Relaxed structures from a DFT study of these cases:
- the reaction O-H* + Ru(chd)(CO)3 → O-Ru(CO)3(chd·H)* (Ru(chd)(CO)3 = tricarbonyl(1,3-cyclohexadiene)ruthenium) at a full inhibitor layer of bis(dimethylamino)dimethylsilane (bound by SiMe2(NMe2)2 + H* → SiC4H12N* + C2H7N; 2.1 per nm²), less one molecule per cell, on amorphous SiO2 with 4.1 OH per nm²
- the reaction Ru(chd)(CO)3 → Ru(chd)(CO)2* + CO (Ru(chd)(CO)3 = tricarbonyl(1,3-cyclohexadiene)ruthenium) at a full inhibitor layer of bis(dimethylamino)dimethylsilane (bound by SiMe2(NMe2)2 + H* → SiC4H12N* + C2H7N; 2.1 per nm²), less one molecule per cell, on amorphous SiO2 with 4.1 OH per nm²
- tricarbonyl(1,3-cyclohexadiene)ruthenium adsorbed on a full inhibitor layer of bis(dimethylamino)dimethylsilane (bound by SiMe2(NMe2)2 + H* → SiC4H12N* + C2H7N; 2.1 per nm²), less one molecule per cell, on amorphous SiO2 with 4.1 OH per nm²
- the reaction [C4H12NSi]* + Ru(chd)(CO)3 → [C4H12NSi]Ru(chd)(CO)2* + CO (Ru(chd)(CO)3 = tricarbonyl(1,3-cyclohexadiene)ruthenium) at a full inhibitor layer of bis(dimethylamino)dimethylsilane (bound by SiMe2(NMe2)2 + H* → SiC4H12N* + C2H7N; 2.1 per nm²), less one molecule per cell, on amorphous SiO2 with 4.1 OH per nm²
- the reaction O-H* + Ru(chd)(CO)3 → O-Ru(CO)3(chd·H)* (Ru(chd)(CO)3 = tricarbonyl(1,3-cyclohexadiene)ruthenium) at a full inhibitor layer of bis(dimethylamino)dimethylsilane (bound by SiMe2(NMe2)2 + H* → SiC4H12N* + C2H7N; 2.1 per nm²) on amorphous SiO2 with 4.1 OH per nm²
- the reaction [C4H12NSi]* + Ru(chd)(CO)3 → [C4H12NSi]Ru(chd)(CO)2* + CO (Ru(chd)(CO)3 = tricarbonyl(1,3-cyclohexadiene)ruthenium) at a full inhibitor layer of bis(dimethylamino)dimethylsilane (bound by SiMe2(NMe2)2 + H* → SiC4H12N* + C2H7N; 2.1 per nm²) on amorphous SiO2 with 4.1 OH per nm²
- tricarbonyl(1,3-cyclohexadiene)ruthenium adsorbed on a full inhibitor layer of bis(dimethylamino)dimethylsilane (bound by SiMe2(NMe2)2 + H* → SiC4H12N* + C2H7N; 2.1 per nm²) on amorphous SiO2 with 4.1 OH per nm²
- the reaction Ru(chd)(CO)3 → Ru(chd)(CO)2* + CO (Ru(chd)(CO)3 = tricarbonyl(1,3-cyclohexadiene)ruthenium) at a full inhibitor layer of bis(dimethylamino)dimethylsilane (bound by SiMe2(NMe2)2 + H* → SiC4H12N* + C2H7N; 2.1 per nm²) on amorphous SiO2 with 4.1 OH per nm²

They can include metastable forms and reference structures, such as a clean host or a free molecule. Learned potentials proposed many of the starting structures, and made any amorphous part.

A slab (C8H34N2O60Si31), relaxed in r2SCAN+rVV10 with the first 34 atoms held:
135
Lattice="12.0481 0 0 -0.1842 12.0409 0 0 0 27.5" pbc="T T F"
H 6.495 8.504 6
H 1.397 2.37 6.221
H 5.891 4.253 6.189
H 11.44 11.547 6.235
O 0.269 11.591 6.618
O 0.771 2.226 6.933
O 8.161 3.645 7.092
H 10.633 4.226 7.212
Si 6.606 3.958 7.436
Si 6.571 8.685 7.449
Si 0.771 0.764 7.654
O 7.192 10.182 7.743
H 2.94 4.14 7.884
Si 9.444 3.98 8.027
O 5.941 2.668 8.148
O 7.549 7.546 8.092
O 5.076 8.57 8.086
O 2.237 0.405 8.21
O 6.488 5.182 8.481
O 9.145 0.083 8.704
O 11.695 0.874 8.784
O 9.067 5.368 8.81
O 3.884 10.753 8.875
O 9.703 2.679 8.951
Si 7.654 6.183 8.968
Si 7.948 10.878 9
Si 3.326 0.06 9.347
Si 10.2 1.178 9.301
Si 4.285 9.267 9.312
O 8.806 9.659 9.647
O 2.968 8.441 9.835
O 6.863 11.426 10.101
O 5.329 9.28 10.562
O 2.308 11.819 10.685
Si 3.021 4.295 9.331
O 3.007 5.889 9.478
O 4.472 1.164 9.661
Si 5.367 2.513 9.664
O 4.392 3.749 9.99
O 1.815 3.577 10.143
O 7.323 6.449 10.528
Si 2.845 7.026 10.582
O 6.555 2.62 10.778
O 10.34 1.075 10.898
Si 9.185 9.483 11.223
O 1.398 6.807 11.286
O 11.737 3.259 11.524
O 10.657 10.03 11.521
O 4.126 7.038 11.591
Si 1.305 3.308 11.659
O 9.009 7.97 11.736
Si 7.088 11.494 11.705
O 9.064 3.163 11.827
Si 10.484 2.324 11.914
Si 4.968 8.403 11.921
O 7.972 0.856 12.036
Si 7.602 2.419 11.997
Si 7.668 7.088 11.969
Si 2 0.281 12.14
O 8.139 10.346 12.108
O 1.959 1.919 12.22
O 0.313 11.812 12.357
O 6.406 7.968 12.513
O 1.689 4.582 12.62
Si 1.158 6.125 12.745
O 5.832 11.373 12.713
Si 11.404 10.614 12.832
O 3.993 9.263 12.874
O 7.977 5.983 13.086
O 2.737 11.608 13.267
O 10.764 1.817 13.4
O 11.698 6.127 13.355
O 0.229 9.358 13.363
O 7.077 2.784 13.479
H 9.311 3.867 13.568
O 1.929 7.174 13.736
O 10.347 11.256 13.9
Si 3.367 10.281 13.97
Si 1.136 8.472 14.374
H 7.975 10.396 14.366
Si 5.938 11.347 14.371
Si 10.318 0.732 14.525
O 9.319 4.216 14.469
Si 8.582 5.659 14.552
O 8.758 1.06 14.819
O 7.141 10.38 14.848
O 6.214 0.801 14.94
Si 7.376 1.923 14.864
Si 11.315 6.454 14.931
O 2.283 9.485 14.891
O 4.557 10.745 14.941
H 1.621 2.893 14.994
O 9.722 6.743 14.991
H 5.991 8.27 15.221
H 2.618 4.318 15.298
H 4.748 7.015 15.286
O 0.087 7.794 15.414
O 7.427 5.577 15.668
O 11.251 0.837 15.815
C 2.018 3.541 15.778
O 11.73 5.225 15.865
C 5.441 7.608 15.891
H 7.317 3.809 16.038
O 7.235 2.85 16.162
H 11.402 1.719 16.271
H 2.696 2.944 16.392
H 4.849 8.235 16.563
Si 0.657 4.288 16.789
Si 6.575 6.475 16.812
H 9.847 3.948 17.034
H 9.003 8.791 17.048
H 7.295 9.243 17.005
H 5.013 4.599 17.112
N 11.685 2.992 17.388
C 8.047 8.717 17.587
C 10.32 3.333 17.797
C 5.641 5.194 17.779
H 1.89 6.184 17.761
N 7.661 7.335 17.811
H 9.729 2.42 17.904
H 1.297 1.887 18.085
H 9.624 6.584 18.092
C 1.324 5.342 18.168
H 6.286 4.495 18.314
C 0.283 2.142 18.395
H 11.773 1.208 18.5
H 4.993 5.684 18.51
H 8.165 9.235 18.546
C 8.643 6.611 18.592
H 10.298 3.869 18.757
H 1.993 4.779 18.822
H 8.326 5.581 18.761
H 0.518 5.754 18.78
H 0.328 2.629 19.378
H 8.784 7.084 19.572

A slab (C17H42N2O63RuSi31), relaxed in r2SCAN+rVV10 with the first 34 atoms held:
156
Lattice="12.0481 0 0 -0.1842 12.0409 0 0 0 30" pbc="T T F"
H 6.495 8.504 6
H 1.397 2.37 6.221
H 5.891 4.253 6.189
H 11.44 11.547 6.236
O 0.269 11.591 6.618
O 0.771 2.226 6.933
O 8.161 3.645 7.092
H 10.633 4.226 7.212
Si 6.606 3.958 7.436
Si 6.571 8.685 7.449
Si 0.771 0.764 7.654
O 7.192 10.182 7.744
H 2.94 4.14 7.884
Si 9.444 3.98 8.027
O 5.941 2.668 8.148
O 7.549 7.546 8.092
O 5.076 8.57 8.086
O 2.237 0.405 8.21
O 6.488 5.182 8.481
O 9.145 0.083 8.704
O 11.695 0.874 8.784
O 9.067 5.368 8.81
O 3.884 10.753 8.875
O 9.703 2.679 8.951
Si 7.654 6.183 8.968
Si 7.948 10.878 9.001
Si 3.326 0.06 9.346
Si 10.2 1.178 9.301
Si 4.285 9.267 9.312
O 8.806 9.659 9.647
O 2.968 8.441 9.835
O 6.863 11.426 10.101
O 5.329 9.28 10.562
O 2.308 11.819 10.685
Si 3.016 4.294 9.332
O 2.993 5.887 9.49
O 4.472 1.165 9.661
Si 5.365 2.515 9.664
O 4.39 3.75 9.989
O 1.811 3.566 10.137
O 7.324 6.445 10.528
Si 2.84 7.03 10.591
O 6.553 2.627 10.78
O 10.342 1.078 10.899
Si 9.195 9.48 11.221
O 1.396 6.816 11.305
O 11.737 3.264 11.532
O 10.67 10.017 11.514
O 4.125 7.041 11.595
Si 1.307 3.305 11.657
O 9.014 7.966 11.733
Si 7.095 11.487 11.706
O 9.064 3.163 11.838
Si 10.487 2.324 11.92
Si 4.965 8.409 11.92
O 7.968 0.855 12.029
Si 7.602 2.418 11.997
Si 7.666 7.094 11.964
Si 2.004 0.279 12.143
O 8.155 10.349 12.105
O 1.954 1.915 12.219
O 0.325 11.793 12.365
O 6.411 7.984 12.498
O 1.708 4.58 12.609
O 5.849 11.352 12.725
Si 1.168 6.119 12.76
Si 11.415 10.592 12.832
O 3.988 9.271 12.867
O 7.951 5.993 13.094
O 2.753 11.619 13.269
O 10.771 1.809 13.402
O 11.715 6.092 13.386
O 0.225 9.33 13.367
O 7.078 2.774 13.485
H 9.289 3.873 13.592
O 1.939 7.165 13.754
O 10.357 11.238 13.896
Si 3.365 10.283 13.972
Si 1.14 8.461 14.39
Si 5.945 11.326 14.382
Si 10.332 0.713 14.521
O 9.278 4.224 14.493
H 7.999 10.422 14.457
Si 8.565 5.68 14.558
H 4.795 6.893 14.66
O 8.762 1.024 14.793
O 6.219 0.787 14.938
Si 7.391 1.897 14.855
H 1.432 2.869 14.946
O 2.278 9.493 14.886
O 7.136 10.352 14.879
O 4.559 10.732 14.948
Si 11.312 6.442 14.953
O 9.719 6.754 14.974
H 5.962 8.179 15.009
H 2.498 4.25 15.237
O 0.091 7.779 15.427
C 5.273 7.467 15.461
C 1.892 3.483 15.725
O 7.429 5.627 15.697
O 11.245 0.82 15.819
O 11.666 5.223 15.923
H 4.493 8.025 15.978
H 7.431 3.757 16.068
H 4.933 4.234 16.125
O 7.272 2.808 16.169
H 11.371 1.701 16.303
H 2.573 2.848 16.295
Si 6.147 6.278 16.562
H 8.402 8.053 16.732
Si 0.596 4.241 16.806
H 9.777 3.887 17.049
C 5.089 4.836 17.024
H 6.939 9.013 17.051
N 11.617 2.943 17.401
H 4.117 5.176 17.38
C 7.641 8.304 17.48
O 4.352 1.39 17.668
C 5.3 0.801 17.822
C 10.259 3.294 17.823
H 5.518 4.177 17.778
H 1.795 6.13 17.827
N 6.928 7.09 17.946
O 2.833 8.406 17.93
H 9.67 2.384 17.963
H 8.775 6.022 17.973
H 1.244 1.858 18.099
C 1.295 5.235 18.205
H 8.145 8.778 18.323
C 0.23 2.109 18.416
C 3.81 8.046 18.438
H 11.727 1.173 18.536
C 7.904 6.201 18.615
H 10.249 3.856 18.768
H 2.02 4.669 18.795
H 7.44 5.246 18.861
H 0.505 5.575 18.88
H 6.341 10.332 18.926
H 0.282 2.611 19.39
H 8.243 6.665 19.543
Ru 5.282 7.639 19.508
H 3.951 10.803 19.455
C 5.827 9.813 19.729
C 4.822 5.876 19.933
O 4.456 4.842 20.302
C 4.614 10.537 20.282
H 7.707 8.939 20.49
C 6.63 9.02 20.6
H 4.933 11.483 20.737
H 2.82 9.562 21.027
C 3.87 9.667 21.306
C 4.499 8.29 21.391
C 5.939 8.199 21.514
H 3.927 7.569 21.968
H 6.456 7.514 22.175
H 3.882 10.136 22.298

A slab (C16H42N2O62RuSi31), relaxed in r2SCAN+rVV10 with the first 34 atoms held:
154
Lattice="12.0481 0 0 -0.1842 12.0409 0 0 0 30" pbc="T T F"
H 6.495 8.504 6
H 1.397 2.37 6.221
H 5.891 4.253 6.189
H 11.44 11.547 6.236
O 0.269 11.591 6.618
O 0.771 2.226 6.933
O 8.161 3.645 7.092
H 10.633 4.226 7.212
Si 6.606 3.958 7.436
Si 6.571 8.685 7.449
Si 0.771 0.764 7.654
O 7.192 10.182 7.744
H 2.94 4.14 7.884
Si 9.444 3.98 8.027
O 5.941 2.668 8.148
O 7.549 7.546 8.092
O 5.076 8.57 8.086
O 2.237 0.405 8.21
O 6.488 5.182 8.481
O 9.145 0.083 8.704
O 11.695 0.874 8.784
O 9.067 5.368 8.81
O 3.884 10.753 8.875
O 9.703 2.679 8.951
Si 7.654 6.183 8.968
Si 7.948 10.878 9.001
Si 3.326 0.06 9.346
Si 10.2 1.178 9.301
Si 4.285 9.267 9.312
O 8.806 9.659 9.647
O 2.968 8.441 9.835
O 6.863 11.426 10.101
O 5.329 9.28 10.562
O 2.308 11.819 10.685
Si 3.018 4.294 9.332
O 3.002 5.888 9.483
O 4.473 1.164 9.661
Si 5.366 2.513 9.664
O 4.391 3.748 9.99
O 1.812 3.573 10.142
O 7.334 6.437 10.534
Si 2.845 7.027 10.587
O 6.556 2.622 10.779
O 10.348 1.085 10.899
Si 9.191 9.478 11.222
O 1.404 6.804 11.303
O 11.739 3.273 11.543
O 10.663 10.025 11.513
O 4.132 7.037 11.591
Si 1.311 3.309 11.662
O 9.016 7.963 11.739
Si 7.093 11.491 11.705
O 9.063 3.165 11.843
Si 10.488 2.329 11.922
Si 4.966 8.409 11.918
O 7.979 0.853 12.027
Si 7.602 2.415 11.999
Si 7.667 7.091 11.972
Si 2.005 0.279 12.142
O 8.145 10.344 12.106
O 1.952 1.914 12.218
O 0.329 11.785 12.375
O 6.416 7.993 12.489
O 1.727 4.575 12.62
O 5.841 11.373 12.718
Si 1.185 6.114 12.764
Si 11.408 10.591 12.835
O 3.985 9.272 12.859
O 7.93 6.004 13.124
O 2.766 11.63 13.264
O 10.768 1.809 13.404
O 11.734 6.075 13.39
O 0.204 9.32 13.37
O 7.066 2.765 13.482
H 9.283 3.874 13.588
O 1.946 7.174 13.75
O 10.345 11.241 13.893
Si 3.365 10.287 13.961
Si 1.138 8.463 14.388
H 7.979 10.395 14.369
Si 5.938 11.335 14.374
Si 10.321 0.714 14.521
O 9.265 4.214 14.494
H 5.138 6.644 14.458
Si 8.57 5.677 14.576
O 8.754 1.037 14.799
O 7.142 10.363 14.846
Si 7.377 1.902 14.863
O 2.266 9.511 14.868
O 4.562 10.721 14.941
O 6.212 0.784 14.957
H 1.537 2.906 15.041
Si 11.329 6.432 14.953
O 9.739 6.746 14.957
H 5.823 8.181 14.999
C 5.27 7.3 15.325
H 2.545 4.314 15.397
O 0.1 7.771 15.429
H 4.283 7.613 15.658
O 11.236 0.816 15.819
C 1.938 3.524 15.848
O 7.479 5.627 15.764
O 11.676 5.216 15.93
H 7.439 3.759 16.09
O 7.243 2.816 16.172
H 11.355 1.698 16.3
H 2.609 2.903 16.446
H 4.958 4.247 16.469
Si 6.193 6.329 16.591
H 7.309 8.971 16.593
H 8.686 7.856 16.734
Si 0.572 4.251 16.865
H 9.759 3.918 17.038
C 5.2 4.932 17.286
C 7.859 8.329 17.273
N 11.58 2.939 17.408
O 2.701 8.24 17.48
H 6.244 10.633 17.578
H 4.266 5.3 17.712
H 3.809 11.134 17.723
C 10.214 3.293 17.804
H 9.609 2.387 17.898
N 6.965 7.309 17.867
H 5.717 4.346 18.045
H 1.68 6.15 17.971
C 3.738 8.178 17.996
H 1.175 1.823 18.13
H 8.285 8.944 18.064
C 1.18 5.241 18.309
H 8.644 6.053 18.261
C 0.16 2.089 18.429
H 11.641 1.16 18.531
C 5.677 10.428 18.482
C 4.4 11.233 18.635
H 4.838 0.256 18.725
H 10.186 3.823 18.767
C 7.78 6.481 18.785
H 1.885 4.677 18.924
H 0.349 5.549 18.95
Ru 5.236 8.309 19.087
H 7.184 5.678 19.211
H 0.199 2.582 19.409
H 8.144 7.108 19.602
C 6.436 10.098 19.647
H 2.588 10.474 19.568
H 7.52 10.069 19.656
C 3.6 10.763 19.86
C 4.897 6.752 20.077
C 4.278 9.576 20.522
H 3.493 11.573 20.592
O 4.615 5.826 20.708
C 5.703 9.642 20.759
H 3.687 9.091 21.294
H 6.188 9.303 21.666
